Relaxed structures: amorphous Ti72Bi28 oxide

A learned potential made each cell by melting and quenching, and DFT then relaxed it at 0 K.

A cell of the glass, with its volume free (Bi10O67Ti26), relaxed in r2SCAN+rVV10:
103
Lattice="10.8936 0 0 0 10.8936 0 0 0 10.8936" pbc="T T T"
O 10.233 1.579 0.228
Ti 3.75 4.856 0.248
O 10.525 4.609 0.288
Bi 6.03 2.005 0.456
O 7.638 3.784 0.55
O 1.718 8.176 0.655
O 4.069 6.579 0.927
O 0.219 10.205 0.855
Bi 3.02 10.363 1.043
O 1.964 5.288 1.16
O 7.369 6.401 1.394
O 8.977 8.514 1.366
O 4.649 3.86 1.472
O 6.567 9.253 1.522
O 4.878 0.493 1.844
O 7.536 0.986 1.788
Ti 10.744 8.604 1.792
Ti 0.373 4.631 2.002
Ti 2.684 6.945 1.96
Ti 7.788 4.796 2.071
Bi 10.236 0.916 2.259
O 1.826 0.622 2.442
O 0.294 2.918 2.524
O 0.443 6.87 2.453
O 3.352 8.691 2.599
O 9.497 4.959 2.739
Ti 7.473 8.046 2.818
Ti 6.469 10.805 2.767
O 6.488 4.51 3.306
O 10.697 9.529 3.313
Ti 4.472 4.446 3.375
O 3.46 6.054 3.458
O 3.305 3.001 3.616
O 7.778 9.666 3.682
O 5.981 7.424 3.789
Ti 2.358 1.467 3.941
O 8.879 2.634 3.913
O 8.8 7.266 3.879
O 0.753 4.844 3.981
Ti 10.392 6.369 4.118
Ti 4.385 8.352 4.099
O 5.21 9.909 4.324
O 6.499 1.125 4.374
Ti 10.399 3.477 4.522
O 0.827 1.98 4.863
O 3.213 0.357 5.079
O 4.87 4.366 5.14
O 0.461 7.534 5.111
Ti 7.92 1.807 5.293
O 9.498 5.104 5.339
Bi 9.632 9.379 5.305
Bi 6.814 5.316 5.541
O 3.14 8.337 5.474
O 9.339 0.663 5.615
Ti 5.333 0.341 5.836
O 7.279 3.31 6.144
Bi 2.754 3.759 6.118
Ti 1.882 6.944 6.217
O 0.523 10.429 6.244
O 4.612 1.888 6.408
O 10.169 3.059 6.406
O 3.435 5.872 6.517
O 1.05 5.323 6.604
Ti 0.067 1.317 6.738
O 7.021 0.778 6.929
Bi 2.568 10.045 6.897
Ti 10.075 5.01 7.217
O 4.958 10.033 7.212
O 9.856 6.932 7.332
O 1.727 1.761 7.488
O 5.945 5.152 7.576
O 1.79 7.941 7.673
O 8.872 9.478 7.669
Bi 5.861 2.832 7.896
O 4.887 7.45 7.984
O 3.601 3.737 8.063
Ti 4.26 5.747 8.166
O 8.629 4.768 8.271
O 10.007 1.023 8.43
Ti 8.023 0.102 8.534
Ti 9.855 8.164 8.613
O 0.292 4.137 8.677
Ti 5.121 8.967 8.885
Ti 2.721 2.214 9.183
O 0.445 9.301 9.253
O 6.59 10.164 9.425
O 7.501 1.731 9.466
O 2.729 6.14 9.512
O 4.333 1.607 9.597
O 3.442 9.126 9.594
O 0.308 6.797 9.675
Ti 1.844 7.932 9.672
Bi 9.296 3.082 9.829
O 8.59 7.664 9.81
O 5.049 4.91 9.87
Ti 10.885 0.133 10.043
O 1.715 0.801 9.981
Ti 1.017 5.093 9.988
Bi 7.112 5.957 9.975
O 6.146 7.927 10.17
O 8.911 10.28 10.169
O 2.405 3.605 10.357
Ti 7.643 9.052 10.819

A cell of the glass, with its volume free (Bi10O67Ti26), relaxed in r2SCAN+rVV10:
103
Lattice="10.9791 0 0 0 10.9791 0 0 0 10.9791" pbc="T T T"
O 6.006 0.89 0.147
Ti 9.805 5.64 0.127
O 0.217 4.243 0.243
O 3.018 3.45 0.29
O 5.952 3.609 0.298
Ti 7.906 0.935 0.397
O 10.376 9.11 0.36
O 8.827 2.647 0.642
O 7.959 5.317 0.567
O 6.806 8.084 0.724
Ti 8.466 9.048 0.681
Ti 1.915 4.745 0.785
O 0.838 1.627 0.867
O 3.411 1.019 1.181
Bi 4.313 7.629 1.348
O 1.726 9.815 1.489
O 8.422 10.724 1.67
O 10.413 5.903 1.835
O 2.746 6.168 1.949
Ti 5.098 1.35 1.998
Ti 6.129 4.273 2.1
O 6.992 1.979 2.25
O 5.685 10.559 2.256
O 5.408 5.912 2.446
O 1.503 4.041 2.499
Bi 0.207 8.243 2.466
O 8.913 8.452 2.538
O 4.772 3.239 2.699
Bi 1.764 0.466 2.774
O 10.83 10.24 3.26
O 7.423 4.35 3.376
Ti 10.851 4.683 3.363
O 9.871 3.241 3.477
O 5.115 8.232 3.462
Ti 8.069 2.591 3.617
O 4.281 0.944 3.666
Bi 3.246 4.968 3.72
Ti 8.981 10.22 3.737
Bi 7.052 7.284 3.755
O 3.084 9.712 3.763
Ti 5.175 10.084 3.875
O 8.841 0.932 4.094
O 7.114 9.517 4.404
O 10.021 5.874 4.597
O 1.105 7.583 4.551
O 1.288 4.814 4.788
Ti 2.635 8.519 5.012
O 3.485 6.736 5.099
O 7.045 2.34 5.215
O 9.585 9.571 5.429
Bi 4.524 1.954 5.673
O 5.344 10.958 5.682
Ti 0.381 6.132 5.777
O 6.71 7.019 5.933
O 1.561 9.569 6.203
O 4.087 8.739 6.347
Ti 10.751 9.407 6.73
O 2.789 1.177 6.756
Bi 6.623 9.564 6.795
Ti 7.495 2.357 6.949
O 7.647 4.291 6.92
O 10.647 7.531 6.915
Ti 3.79 6.871 6.983
O 10.935 4.703 7.058
Bi 0.696 2.118 7.251
O 2.046 6.377 7.291
O 7.8 0.42 7.363
O 4.945 5.526 7.448
Ti 6.839 6.035 7.434
O 9.365 2.526 7.463
O 5.741 2.223 7.584
O 10.751 0.17 7.654
Ti 9.357 4.432 7.798
O 8.787 6.257 7.935
Bi 3.126 10.187 7.868
O 9.235 9.237 8.2
O 5.332 10.521 8.491
O 3.542 7.807 8.643
Ti 9.072 0.052 8.665
O 6.611 7.468 8.67
Ti 9.916 7.538 8.74
O 0.736 8.672 8.881
Ti 1.927 7.082 9.169
Ti 5.643 1.14 9.271
O 6.806 4.989 9.265
O 1.006 2.404 9.352
O 3.96 1.779 9.492
O 7.404 2.08 9.452
O 9.385 4.173 9.656
Bi 4.45 4.494 9.671
O 0.012 6.398 9.743
O 2.049 10.895 9.953
O 9.762 0.944 10.122
O 2.496 5.561 10.068
O 7.984 10.293 10.213
Ti 6.893 6.76 10.343
Ti 7.609 3.718 10.4
O 8.812 7.357 10.385
Ti 2.498 1.603 10.639
Ti 1.13 9.462 10.698
Ti 10.627 2.453 10.788
O 5.104 6.261 10.769
O 2.144 7.983 10.872
